Relaxed structures: Fm-3m Cu(100) on Pnma Ir2Si(100)

10 cells of Cu(100) on 2 of Ir2Si(100), with [021] along [001]; the film is strained by −0.4% and −4.2% in the plane and +2.9% along its normal. The learned potential PET-MAD placed the film on the substrate, for up to three pairs of terminations. DFT then relaxed up to 6 Å on each side of the interface, with the rest of the substrate held and the rest of the film rigid, and the same atoms of each slab alone.

The interface (Cu70Ir40Si20), relaxed in r2SCAN+rVV10:
130
Lattice="0 7.6457 0 -7.9528 0 0 0 0 38.4" pbc="T T F"
Ir -6.957 0.569 6.891
Ir -2.981 0.569 6.891
Si -6.956 2.973 6.947
Si -2.98 2.973 6.947
Si -4.97 6.789 7.253
Si -0.993 6.789 7.253
Ir -4.967 4.246 7.578
Ir -0.991 4.246 7.578
Ir -4.967 1.667 8.357
Ir -0.991 1.667 8.357
Ir -6.956 5.964 8.473
Ir -2.98 5.964 8.473
Si -6.958 0.666 9.355
Si -2.982 0.666 9.355
Ir -6.958 3.304 9.38
Ir -2.981 3.304 9.38
Si -4.971 4.645 9.938
Si -0.994 4.645 9.938
Ir -4.97 7.104 10.142
Ir -0.994 7.104 10.142
Ir -4.968 2.278 10.954
Ir -0.992 2.278 10.954
Ir -6.958 5.41 11.163
Ir -2.982 5.41 11.163
Ir -6.959 0.564 11.865
Ir -2.982 0.564 11.865
Si -6.959 3.05 12.102
Si -2.982 3.05 12.102
Si -4.971 6.873 12.567
Si -0.994 6.873 12.567
Ir -4.971 4.387 12.805
Ir -0.994 4.387 12.805
Ir -4.971 1.534 13.526
Ir -0.994 1.534 13.526
Ir -6.955 6.126 13.788
Ir -2.984 6.135 13.777
Ir -6.958 3.238 14.477
Ir -2.983 3.23 14.471
Si -6.958 0.8 14.745
Si -2.982 0.816 14.804
Si -4.968 4.519 15.25
Si -0.992 4.521 15.254
Ir -4.961 7.095 15.482
Ir -1.005 7.079 15.475
Ir -4.971 2.251 16.15
Ir -0.992 2.25 16.129
Ir -6.949 5.34 16.336
Ir -2.984 5.335 16.318
Ir -6.965 0.577 17.087
Ir -2.982 0.61 17.174
Si -6.954 2.905 17.886
Ir -0.992 4.306 17.939
Si -4.964 6.912 17.92
Si -0.987 6.947 17.903
Si -2.987 2.86 17.974
Ir -4.95 4.309 17.968
Ir -5.057 1.582 18.746
Ir -0.918 1.618 18.737
Ir -2.961 6.066 18.847
Ir -6.953 6.052 18.862
Cu -2.249 3.815 20.232
Cu -6.952 2.267 20.497
Cu -5.189 5.279 20.538
Cu -0.741 7.019 20.492
Cu -6.023 0.013 20.593
Cu -3.531 0.615 20.559
Cu -7.872 4.525 20.601
Cu -4.481 2.991 20.696
Cu -1.397 1.661 21.045
Cu -2.886 5.99 21.178
Cu -6.907 6.09 22.34
Cu -6.149 3.808 22.444
Cu -7.652 0.729 22.489
Cu -5.321 1.522 22.463
Cu -2.11 0.005 22.645
Cu -2.991 2.291 22.62
Cu -0.495 3.082 22.608
Cu -3.816 4.486 22.619
Cu -1.242 5.313 22.625
Cu -4.588 6.878 22.55
Cu -3.751 0.74 24.407
Cu -1.328 1.519 24.405
Cu -6.896 2.267 24.381
Cu -4.563 3.028 24.427
Cu -2.139 3.805 24.419
Cu -7.667 4.578 24.416
Cu -5.345 5.337 24.383
Cu -2.942 6.088 24.386
Cu -0.51 6.867 24.395
Cu -6.125 7.623 24.362
Cu -7.706 0.745 26.255
Cu -5.32 1.509 26.255
Cu -2.934 2.274 26.255
Cu -0.548 3.038 26.255
Cu -6.115 3.803 26.255
Cu -3.729 4.567 26.255
Cu -1.343 5.332 26.255
Cu -6.91 6.097 26.255
Cu -4.524 6.861 26.255
Cu -2.139 7.626 26.255
Cu -3.728 0.745 28.064
Cu -1.342 1.51 28.064
Cu -6.909 2.274 28.064
Cu -4.524 3.039 28.064
Cu -2.138 3.804 28.064
Cu -7.705 4.568 28.064
Cu -5.319 5.333 28.064
Cu -2.933 6.097 28.064
Cu -0.547 6.862 28.064
Cu -6.114 7.626 28.064
Cu -7.706 0.744 29.888
Cu -5.32 1.509 29.888
Cu -2.934 2.273 29.888
Cu -0.548 3.038 29.888
Cu -6.115 3.803 29.888
Cu -3.729 4.567 29.888
Cu -1.343 5.332 29.888
Cu -6.91 6.096 29.888
Cu -4.525 6.861 29.888
Cu -2.139 7.625 29.888
Cu -3.73 0.745 31.662
Cu -1.344 1.509 31.662
Cu -6.911 2.274 31.662
Cu -4.525 3.038 31.662
Cu -2.139 3.803 31.662
Cu -7.706 4.567 31.662
Cu -5.32 5.332 31.662
Cu -2.934 6.097 31.662
Cu -0.549 6.861 31.662
Cu -6.115 7.626 31.662

The strained slab of Fm-3m Cu(100) alone (Cu70), relaxed in r2SCAN+rVV10:
70
Lattice="0 7.6457 0 -7.9528 0 0 0 0 24" pbc="T T F"
Cu -3.726 0.76 6.515
Cu -1.341 1.524 6.515
Cu -6.91 2.289 6.515
Cu -4.525 3.053 6.515
Cu -2.14 3.816 6.515
Cu -7.707 4.581 6.515
Cu -5.321 5.346 6.515
Cu -2.933 6.111 6.515
Cu -0.546 6.876 6.515
Cu -6.112 7.641 6.515
Cu -7.704 0.76 8.295
Cu -5.318 1.524 8.295
Cu -2.933 2.288 8.296
Cu -0.548 3.053 8.295
Cu -6.115 3.817 8.295
Cu -3.73 4.582 8.295
Cu -1.344 5.346 8.294
Cu -6.91 6.111 8.294
Cu -4.523 6.876 8.294
Cu -2.137 7.641 8.294
Cu -3.728 0.759 10.152
Cu -1.343 1.524 10.152
Cu -6.91 2.288 10.152
Cu -4.524 3.053 10.152
Cu -2.138 3.818 10.152
Cu -7.705 4.582 10.152
Cu -5.319 5.347 10.152
Cu -2.933 6.111 10.152
Cu -0.547 6.876 10.152
Cu -6.114 7.64 10.152
Cu -7.705 0.759 12.003
Cu -5.319 1.524 12.003
Cu -2.933 2.288 12.003
Cu -0.548 3.053 12.003
Cu -6.114 3.817 12.003
Cu -3.729 4.582 12.003
Cu -1.343 5.346 12.003
Cu -6.91 6.111 12.003
Cu -4.524 6.876 12.003
Cu -2.138 7.64 12.003
Cu -3.728 0.76 13.812
Cu -1.342 1.524 13.812
Cu -6.909 2.289 13.812
Cu -4.523 3.054 13.812
Cu -2.137 3.818 13.812
Cu -7.704 4.583 13.812
Cu -5.318 5.347 13.812
Cu -2.932 6.112 13.812
Cu -0.547 6.876 13.812
Cu -6.114 7.641 13.812
Cu -7.705 0.759 15.636
Cu -5.319 1.523 15.636
Cu -2.934 2.288 15.636
Cu -0.548 3.053 15.636
Cu -6.115 3.817 15.636
Cu -3.729 4.582 15.636
Cu -1.343 5.346 15.636
Cu -6.91 6.111 15.636
Cu -4.524 6.875 15.636
Cu -2.138 7.64 15.636
Cu -3.729 0.759 17.41
Cu -1.343 1.524 17.41
Cu -6.91 2.288 17.41
Cu -4.524 3.053 17.41
Cu -2.139 3.817 17.41
Cu -7.705 4.582 17.41
Cu -5.32 5.346 17.41
Cu -2.934 6.111 17.41
Cu -0.548 6.876 17.41
Cu -6.115 7.64 17.41

The interface (Cu70Ir40Si20), relaxed in r2SCAN+rVV10:
130
Lattice="0 7.6457 0 -7.9528 0 0 0 0 38.4" pbc="T T F"
Ir -6.954 5.41 6.722
Ir -2.977 5.41 6.722
Si -4.969 6.745 7.022
Si -0.992 6.745 7.022
Ir -6.963 0.421 7.487
Ir -2.986 0.421 7.487
Si -6.954 2.892 7.476
Si -2.978 2.892 7.476
Ir -4.965 4.162 8.122
Ir -0.988 4.162 8.122
Ir -4.967 1.65 8.967
Ir -0.991 1.65 8.967
Ir -6.955 5.936 9.193
Ir -2.978 5.936 9.193
Si -6.957 0.639 9.945
Si -2.981 0.639 9.945
Ir -6.958 3.295 9.981
Ir -2.982 3.295 9.981
Si -4.97 4.69 10.453
Si -0.994 4.69 10.453
Ir -4.97 7.099 10.793
Ir -0.993 7.099 10.793
Ir -4.969 2.276 11.556
Ir -0.993 2.276 11.556
Ir -6.957 5.395 11.8
Ir -2.981 5.395 11.8
Ir -6.959 0.564 12.479
Ir -2.982 0.564 12.479
Si -6.959 3.05 12.716
Si -2.982 3.05 12.716
Si -4.971 6.873 13.181
Si -0.994 6.873 13.181
Ir -4.971 4.387 13.418
Ir -0.994 4.387 13.418
Ir -4.962 1.537 14.146
Ir -1 1.544 14.124
Ir -6.956 6.122 14.388
Ir -2.98 6.123 14.384
Ir -6.948 3.24 15.106
Ir -2.984 3.237 15.096
Si -6.952 0.792 15.313
Si -2.987 0.808 15.408
Si -1.008 4.542 15.865
Si -4.968 4.571 15.876
Ir -4.955 7.082 16.024
Ir -1.003 7.113 16.006
Ir -0.985 2.247 16.734
Ir -4.95 2.304 16.788
Ir -6.995 5.425 16.981
Ir -2.975 5.406 16.987
Ir -6.919 0.465 17.656
Ir -2.994 0.438 17.786
Si -6.954 2.929 18.236
Si -0.903 6.749 18.399
Si -2.997 2.821 18.469
Si -5.005 6.904 18.502
Ir -1.014 4.262 18.582
Ir -5.018 4.445 18.619
Ir -0.899 1.426 19.248
Ir -5.018 1.649 19.361
Cu -2.903 5.858 19.609
Cu -7.276 5.187 20.41
Cu -6.669 0.161 20.534
Cu -3.155 0.688 20.738
Cu -6.926 2.777 20.67
Cu -3.918 3.545 20.742
Cu -4.997 5.926 20.797
Cu -1.008 6.997 20.828
Cu -1.588 4.307 21.019
Cu -1.156 1.945 21.505
Cu -5.109 1.825 22.125
Cu -5.658 4.175 22.527
Cu -3.356 5.119 22.6
Cu -6.658 6.397 22.617
Cu -7.352 1.072 22.744
Cu -4.347 7.301 22.697
Cu -2.875 2.718 22.798
Cu -0.059 3.551 22.784
Cu -1.992 0.282 22.872
Cu -1.011 5.738 22.856
Cu -5.841 0.368 24.545
Cu -1.059 1.925 24.509
Cu -6.557 2.663 24.512
Cu -5.042 5.733 24.512
Cu -3.517 1.16 24.579
Cu -4.266 3.477 24.569
Cu -1.857 4.2 24.563
Cu -7.368 4.971 24.613
Cu -2.694 6.483 24.618
Cu -0.248 7.266 24.592
Cu -1.858 0.384 26.422
Cu -7.425 1.149 26.422
Cu -5.039 1.913 26.422
Cu -2.653 2.678 26.422
Cu -0.267 3.442 26.422
Cu -5.834 4.207 26.422
Cu -3.449 4.971 26.422
Cu -1.063 5.736 26.422
Cu -6.63 6.5 26.422
Cu -4.244 7.265 26.422
Cu -5.833 0.385 28.23
Cu -3.448 1.149 28.23
Cu -1.062 1.914 28.23
Cu -6.629 2.678 28.23
Cu -4.243 3.443 28.23
Cu -1.857 4.207 28.23
Cu -7.424 4.972 28.23
Cu -5.038 5.737 28.23
Cu -2.652 6.501 28.23
Cu -0.267 7.266 28.23
Cu -1.858 0.384 30.054
Cu -7.425 1.148 30.054
Cu -5.039 1.913 30.054
Cu -2.654 2.677 30.054
Cu -0.268 3.442 30.054
Cu -5.835 4.207 30.054
Cu -3.449 4.971 30.054
Cu -1.063 5.736 30.054
Cu -6.63 6.5 30.054
Cu -4.244 7.265 30.054
Cu -5.835 0.384 31.828
Cu -3.449 1.149 31.828
Cu -1.063 1.913 31.828
Cu -6.63 2.678 31.828
Cu -4.244 3.442 31.828
Cu -1.859 4.207 31.828
Cu -7.425 4.971 31.828
Cu -5.04 5.736 31.828
Cu -2.654 6.5 31.828
Cu -0.268 7.265 31.828

The interface (Cu70Ir40Si20), relaxed in r2SCAN+rVV10:
130
Lattice="0 7.6457 0 -7.9528 0 0 0 0 38.4" pbc="T T F"
Ir -4.964 2.052 6.653
Ir -0.987 2.052 6.653
Si -6.955 3.178 7.43
Si -2.979 3.178 7.43
Ir -6.955 0.497 7.59
Ir -2.978 0.497 7.59
Si -4.968 6.734 7.748
Si -0.992 6.734 7.748
Ir -4.968 4.365 8.176
Ir -0.992 4.365 8.176
Ir -4.967 1.531 9.13
Ir -0.991 1.531 9.13
Ir -6.956 5.991 9.221
Ir -2.979 5.991 9.221
Ir -6.958 3.302 9.956
Ir -2.982 3.302 9.956
Si -6.957 0.639 10.128
Si -2.981 0.639 10.128
Si -4.971 4.63 10.574
Si -0.994 4.63 10.574
Ir -4.971 7.058 10.913
Ir -0.994 7.058 10.913
Ir -4.969 2.298 11.643
Ir -0.993 2.298 11.643
Ir -6.958 5.354 11.869
Ir -2.982 5.354 11.869
Ir -6.959 0.564 12.582
Ir -2.982 0.564 12.582
Si -6.959 3.05 12.82
Si -2.982 3.05 12.82
Si -4.971 6.873 13.285
Si -0.994 6.873 13.285
Ir -4.971 4.387 13.522
Ir -0.994 4.387 13.522
Ir -4.965 1.478 14.205
Ir -0.992 1.483 14.31
Ir -7.048 6.129 14.486
Ir -2.907 6.116 14.479
Ir -6.933 3.189 15.171
Ir -2.983 3.187 15.175
Si -6.956 0.836 15.707
Si -2.989 0.856 15.818
Si -0.97 4.691 15.886
Si -4.952 4.381 15.999
Ir -4.964 6.955 15.967
Ir -1.036 7.175 16.32
Ir -4.945 2.009 16.806
Ir -0.974 2.506 16.911
Ir -6.89 5.296 17.02
Ir -3.002 5.291 17.027
Ir -7.152 0.767 18.166
Si -4.9 0.08 18.308
Ir -2.692 0.949 18.349
Si -7.11 3.07 18.479
Si -2.746 3.258 18.533
Ir -4.965 4.003 18.628
Si -1.011 6.955 18.815
Ir -0.905 4.624 18.925
Ir -3.487 6.163 19.346
Ir -6.309 6.098 19.374
Cu -6.11 1.796 20.53
Cu -0.435 1.009 20.579
Cu -3.787 2.455 20.635
Cu -7.031 4.008 20.819
Cu -1.458 3.149 20.937
Cu -2.713 0.294 20.995
Cu -4.637 4.764 21.064
Cu -7.919 6.328 21.122
Cu -5.104 7.292 21.107
Cu -2.151 5.439 21.211
Cu -6.858 0.264 22.698
Cu -7.743 2.447 22.681
Cu -5.452 3.196 22.685
Cu -4.432 1.077 22.819
Cu -2.1 1.742 22.809
Cu -3.066 3.926 22.829
Cu -6.165 5.565 22.777
Cu -3.713 6.338 22.849
Cu -0.583 4.708 22.866
Cu -1.323 7.118 22.901
Cu -6.123 1.73 24.636
Cu -6.938 3.994 24.632
Cu -4.587 4.78 24.629
Cu -7.688 6.32 24.647
Cu -5.321 7.101 24.631
Cu -2.926 0.215 24.683
Cu -0.513 0.978 24.661
Cu -3.756 2.501 24.696
Cu -1.367 3.232 24.676
Cu -2.164 5.532 24.66
Cu -6.921 0.198 26.517
Cu -4.535 0.963 26.517
Cu -2.15 1.727 26.517
Cu -7.716 2.492 26.517
Cu -5.331 3.256 26.517
Cu -2.945 4.021 26.517
Cu -0.559 4.786 26.517
Cu -6.126 5.55 26.517
Cu -3.74 6.315 26.517
Cu -1.354 7.079 26.517
Cu -2.944 0.199 28.326
Cu -0.558 0.964 28.326
Cu -6.125 1.728 28.326
Cu -3.739 2.493 28.326
Cu -1.353 3.257 28.326
Cu -6.92 4.022 28.326
Cu -4.535 4.786 28.326
Cu -2.149 5.551 28.326
Cu -7.716 6.316 28.326
Cu -5.33 7.08 28.326
Cu -6.921 0.198 30.15
Cu -4.536 0.963 30.15
Cu -2.15 1.727 30.15
Cu -7.717 2.492 30.15
Cu -5.331 3.256 30.15
Cu -2.945 4.021 30.15
Cu -0.559 4.785 30.15
Cu -6.126 5.55 30.15
Cu -3.74 6.314 30.15
Cu -1.354 7.079 30.15
Cu -2.945 0.198 31.924
Cu -0.559 0.963 31.924
Cu -6.126 1.728 31.924
Cu -3.741 2.492 31.924
Cu -1.355 3.257 31.924
Cu -6.922 4.021 31.924
Cu -4.536 4.786 31.924
Cu -2.15 5.55 31.924
Cu -7.717 6.315 31.924
Cu -5.331 7.079 31.924
